Relaxed structures from a DFT study of CC(O)CHC(CF2)O adsorbed on Cu(111)

They can include metastable forms and reference structures, such as a clean host or a free molecule. Learned potentials proposed many of the starting structures, and made any amorphous part.

A slab (C5Cu64F2HO2), relaxed in rev-vdW-DF2 with the first 32 atoms held:
74
Lattice="10.2041 0 0 -5.102 8.837 0 0 0 22.5" pbc="T T F"
Cu 1.276 0.736 6
Cu 3.826 0.736 6
Cu 6.378 0.736 6
Cu 8.929 0.736 6
Cu 0 2.946 6
Cu 2.551 2.946 6
Cu 5.102 2.946 6
Cu 7.653 2.946 6
Cu -1.276 5.155 6
Cu 1.275 5.155 6
Cu 3.826 5.155 6
Cu 6.378 5.155 6
Cu -2.551 7.364 6
Cu 0 7.364 6
Cu 2.551 7.364 6
Cu 5.102 7.364 6
Cu 0 0 8.083
Cu 2.551 0 8.083
Cu 5.102 0 8.083
Cu 7.653 0 8.083
Cu -1.276 2.209 8.083
Cu 1.275 2.209 8.083
Cu 3.826 2.209 8.083
Cu 6.378 2.209 8.083
Cu -2.551 4.418 8.083
Cu 0 4.418 8.083
Cu 2.551 4.418 8.083
Cu 5.102 4.418 8.083
Cu -3.827 6.628 8.083
Cu -1.276 6.628 8.083
Cu 1.276 6.628 8.083
Cu 3.826 6.628 8.083
Cu -0.024 1.484 10.144
Cu 5.07 1.489 10.139
Cu 7.616 1.489 10.13
Cu -1.305 3.699 10.137
Cu 3.81 3.704 10.14
Cu -0.042 5.907 10.132
Cu 2.53 5.903 10.139
Cu -1.323 8.101 10.137
Cu 1.233 8.115 10.12
Cu 2.531 1.491 10.152
Cu 1.263 3.695 10.152
Cu 6.346 3.719 10.161
Cu -2.614 5.908 10.212
Cu 5.093 5.92 10.213
Cu -3.852 8.103 10.2
Cu 3.814 8.108 10.157
Cu 3.792 0.733 12.173
Cu 6.351 0.725 12.185
Cu 1.243 0.803 12.194
Cu 8.874 0.795 12.191
Cu 5.077 2.83 12.231
Cu 7.647 2.938 12.174
Cu -0.025 2.97 12.207
Cu 2.521 2.968 12.236
Cu -1.289 5.146 12.18
Cu 1.211 5.176 12.195
Cu 3.691 5.233 12.222
Cu -0.019 7.377 12.185
Cu 2.467 7.404 12.176
Cu -2.515 7.403 12.29
Cu 4.991 7.47 12.262
Cu 6.358 5.108 12.406
C 4.778 4.249 13.426
O 5.225 7.417 14.245
C -2.6 7.476 14.331
C 6.296 6.741 14.43
C 6.332 5.318 14.576
C 5.034 4.555 14.803
H 7.249 4.843 14.94
F -1.55 6.836 14.935
F -2.661 8.73 14.861
O 4.486 4.31 15.859

A slab (C5Cu64F2HO2), relaxed in rev-vdW-DF2 with the first 32 atoms held:
74
Lattice="10.2041 0 0 -5.102 8.837 0 0 0 22.5" pbc="T T F"
Cu 1.276 0.736 6
Cu 3.826 0.736 6
Cu 6.378 0.736 6
Cu 8.929 0.736 6
Cu 0 2.946 6
Cu 2.551 2.946 6
Cu 5.102 2.946 6
Cu 7.653 2.946 6
Cu -1.276 5.155 6
Cu 1.275 5.155 6
Cu 3.826 5.155 6
Cu 6.378 5.155 6
Cu -2.551 7.364 6
Cu 0 7.364 6
Cu 2.551 7.364 6
Cu 5.102 7.364 6
Cu 0 0 8.083
Cu 2.551 0 8.083
Cu 5.102 0 8.083
Cu 7.653 0 8.083
Cu -1.276 2.209 8.083
Cu 1.275 2.209 8.083
Cu 3.826 2.209 8.083
Cu 6.378 2.209 8.083
Cu -2.551 4.418 8.083
Cu 0 4.418 8.083
Cu 2.551 4.418 8.083
Cu 5.102 4.418 8.083
Cu -3.827 6.628 8.083
Cu -1.276 6.628 8.083
Cu 1.276 6.628 8.083
Cu 3.826 6.628 8.083
Cu -0.02 1.479 10.137
Cu 2.524 1.473 10.135
Cu 5.071 1.48 10.144
Cu 7.635 1.48 10.14
Cu -1.309 3.708 10.148
Cu 3.801 3.699 10.133
Cu 6.347 3.712 10.128
Cu 5.072 5.923 10.124
Cu 3.796 8.113 10.143
Cu 1.243 3.702 10.178
Cu -2.572 5.915 10.15
Cu -0.019 5.889 10.234
Cu 2.502 5.893 10.166
Cu -1.285 8.091 10.17
Cu 1.234 8.096 10.164
Cu -3.854 8.154 10.188
Cu 3.821 0.735 12.197
Cu 8.862 0.722 12.202
Cu 6.345 0.756 12.198
Cu -0.174 2.935 12.182
Cu 7.549 2.935 12.174
Cu 2.644 2.951 12.185
Cu 5.096 2.964 12.189
Cu -1.44 5.163 12.227
Cu 3.842 5.195 12.186
Cu 6.295 5.188 12.19
Cu -2.617 7.42 12.206
Cu 2.548 7.377 12.183
Cu 5.074 7.407 12.207
Cu 1.345 5.111 12.347
Cu -0.001 7.39 12.328
Cu 1.233 0.796 12.419
C 1.232 2.494 13.389
O -1.036 4.887 14.135
C 0.106 5.453 14.347
C 0.113 6.972 14.322
C 1.325 4.738 14.492
C 1.295 3.231 14.646
F 1.247 7.505 14.888
H 2.159 5.25 14.981
F -0.948 7.487 15.005
O 1.373 2.691 15.743

A slab (C5Cu64F2HO2), relaxed in rev-vdW-DF2 with the first 32 atoms held:
74
Lattice="10.2041 0 0 -5.102 8.837 0 0 0 22.5" pbc="T T F"
Cu 1.276 0.736 6
Cu 3.826 0.736 6
Cu 6.378 0.736 6
Cu 8.929 0.736 6
Cu 0 2.946 6
Cu 2.551 2.946 6
Cu 5.102 2.946 6
Cu 7.653 2.946 6
Cu -1.276 5.155 6
Cu 1.275 5.155 6
Cu 3.826 5.155 6
Cu 6.378 5.155 6
Cu -2.551 7.364 6
Cu 0 7.364 6
Cu 2.551 7.364 6
Cu 5.102 7.364 6
Cu 0 0 8.083
Cu 2.551 0 8.083
Cu 5.102 0 8.083
Cu 7.653 0 8.083
Cu -1.276 2.209 8.083
Cu 1.275 2.209 8.083
Cu 3.826 2.209 8.083
Cu 6.378 2.209 8.083
Cu -2.551 4.418 8.083
Cu 0 4.418 8.083
Cu 2.551 4.418 8.083
Cu 5.102 4.418 8.083
Cu -3.827 6.628 8.083
Cu -1.276 6.628 8.083
Cu 1.276 6.628 8.083
Cu 3.826 6.628 8.083
Cu -0.026 1.484 10.143
Cu -0.024 5.888 10.126
Cu 2.519 5.9 10.133
Cu 5.076 5.904 10.141
Cu -3.843 8.111 10.147
Cu -1.304 8.101 10.117
Cu 3.804 8.12 10.139
Cu 2.537 1.49 10.168
Cu 5.124 1.507 10.182
Cu 7.621 1.508 10.161
Cu -1.313 3.704 10.152
Cu 1.28 3.672 10.176
Cu 3.806 3.671 10.198
Cu 6.352 3.71 10.15
Cu -2.578 5.943 10.183
Cu 1.244 8.135 10.163
Cu 3.919 0.689 12.089
Cu 1.125 0.756 12.224
Cu 8.886 0.752 12.192
Cu -0.073 2.987 12.194
Cu 7.619 3.022 12.224
Cu 5.08 3.069 12.243
Cu -1.326 5.193 12.215
Cu 1.225 5.163 12.2
Cu 3.771 5.191 12.19
Cu 6.344 5.249 12.179
Cu -0.03 7.309 12.161
Cu 2.525 7.323 12.19
Cu 5.024 7.36 12.192
Cu 6.479 0.664 12.321
Cu 2.467 2.981 12.359
Cu -2.598 7.396 12.438
C 2.487 0.212 13.43
C 3.313 1.17 14.13
O 5.884 2.77 14.067
O 2.984 2.426 14.224
C 7.111 0.782 14.377
C 5.823 1.509 14.395
C 4.648 0.712 14.476
F 8.178 1.501 14.821
H -0.332 8.503 14.761
F 2.033 8.413 15.009

A slab (C5Cu64F2HO2), relaxed in rev-vdW-DF2 with the first 32 atoms held:
74
Lattice="10.2041 0 0 -5.102 8.837 0 0 0 22.5" pbc="T T F"
Cu 1.276 0.736 6
Cu 3.826 0.736 6
Cu 6.378 0.736 6
Cu 8.929 0.736 6
Cu 0 2.946 6
Cu 2.551 2.946 6
Cu 5.102 2.946 6
Cu 7.653 2.946 6
Cu -1.276 5.155 6
Cu 1.275 5.155 6
Cu 3.826 5.155 6
Cu 6.378 5.155 6
Cu -2.551 7.364 6
Cu 0 7.364 6
Cu 2.551 7.364 6
Cu 5.102 7.364 6
Cu 0 0 8.083
Cu 2.551 0 8.083
Cu 5.102 0 8.083
Cu 7.653 0 8.083
Cu -1.276 2.209 8.083
Cu 1.275 2.209 8.083
Cu 3.826 2.209 8.083
Cu 6.378 2.209 8.083
Cu -2.551 4.418 8.083
Cu 0 4.418 8.083
Cu 2.551 4.418 8.083
Cu 5.102 4.418 8.083
Cu -3.827 6.628 8.083
Cu -1.276 6.628 8.083
Cu 1.276 6.628 8.083
Cu 3.826 6.628 8.083
Cu -0.024 1.483 10.145
Cu 2.527 1.477 10.139
Cu 5.071 1.483 10.13
Cu 7.621 1.484 10.139
Cu -1.302 3.718 10.127
Cu 1.249 3.697 10.134
Cu 6.358 3.715 10.144
Cu -2.591 5.917 10.149
Cu -0.029 5.93 10.128
Cu 1.25 8.112 10.142
Cu 3.806 3.703 10.178
Cu 2.552 5.89 10.172
Cu 5.067 5.894 10.236
Cu -3.877 8.102 10.17
Cu 3.812 8.096 10.161
Cu -1.315 8.159 10.185
Cu 1.206 0.739 12.194
Cu 6.367 0.73 12.195
Cu 8.891 0.756 12.2
Cu 5.204 2.945 12.171
Cu 7.682 2.939 12.167
Cu -0.071 2.97 12.188
Cu 2.373 2.955 12.204
Cu -1.27 5.197 12.19
Cu 1.184 5.197 12.183
Cu 6.473 5.169 12.236
Cu -2.565 7.424 12.194
Cu -0.051 7.419 12.21
Cu 2.484 7.38 12.189
Cu 5.035 7.394 12.324
Cu 3.776 0.81 12.413
Cu 3.689 5.108 12.352
C 3.809 2.517 13.386
O 6.055 4.893 14.138
C 4.895 6.975 14.318
C 4.912 5.457 14.351
C 3.697 4.739 14.503
C 3.737 3.231 14.654
F 3.759 7.504 14.885
H 2.858 5.247 14.988
F -4.249 7.502 14.994
O 3.67 2.683 15.747

A slab (C5Cu64F2HO2), relaxed in rev-vdW-DF2 with the first 32 atoms held:
74
Lattice="10.2041 0 0 -5.102 8.837 0 0 0 22.5" pbc="T T F"
Cu 1.276 0.736 6
Cu 3.826 0.736 6
Cu 6.378 0.736 6
Cu 8.929 0.736 6
Cu 0 2.946 6
Cu 2.551 2.946 6
Cu 5.102 2.946 6
Cu 7.653 2.946 6
Cu -1.276 5.155 6
Cu 1.275 5.155 6
Cu 3.826 5.155 6
Cu 6.378 5.155 6
Cu -2.551 7.364 6
Cu 0 7.364 6
Cu 2.551 7.364 6
Cu 5.102 7.364 6
Cu 0 0 8.083
Cu 2.551 0 8.083
Cu 5.102 0 8.083
Cu 7.653 0 8.083
Cu -1.276 2.209 8.083
Cu 1.275 2.209 8.083
Cu 3.826 2.209 8.083
Cu 6.378 2.209 8.083
Cu -2.551 4.418 8.083
Cu 0 4.418 8.083
Cu 2.551 4.418 8.083
Cu 5.102 4.418 8.083
Cu -3.827 6.628 8.083
Cu -1.276 6.628 8.083
Cu 1.276 6.628 8.083
Cu 3.826 6.628 8.083
Cu -0.024 1.468 10.126
Cu 2.518 1.48 10.133
Cu 5.076 1.486 10.14
Cu -1.304 3.681 10.114
Cu 3.804 3.702 10.139
Cu 6.362 3.693 10.15
Cu 5.078 5.901 10.147
Cu 7.627 1.525 10.183
Cu 1.244 3.716 10.161
Cu -2.565 5.909 10.166
Cu 0.025 5.926 10.176
Cu 2.521 5.928 10.164
Cu -3.823 8.09 10.176
Cu -1.296 8.09 10.195
Cu 1.252 8.13 10.152
Cu 3.787 8.121 10.156
Cu -1.177 5.109 12.077
Cu 1.225 0.743 12.2
Cu 3.772 0.774 12.188
Cu 6.345 0.836 12.178
Cu 8.878 0.775 12.216
Cu -0.03 2.888 12.16
Cu 2.526 2.901 12.188
Cu 5.026 2.944 12.191
Cu 3.786 5.17 12.195
Cu 6.233 5.177 12.234
Cu 2.514 7.441 12.237
Cu 5.029 7.405 12.195
Cu -0.025 7.49 12.239
Cu 1.378 5.075 12.314
Cu 7.61 2.983 12.444
Cu -2.634 7.4 12.357
C -2.595 4.642 13.432
O 0.838 7.176 14.039
C -1.753 5.594 14.119
O -2.07 6.854 14.211
C 2.046 5.182 14.371
C 0.763 5.916 14.379
C -0.417 5.129 14.463
H -0.302 4.084 14.753
F 3.116 5.894 14.82
F 2.06 3.976 15.003
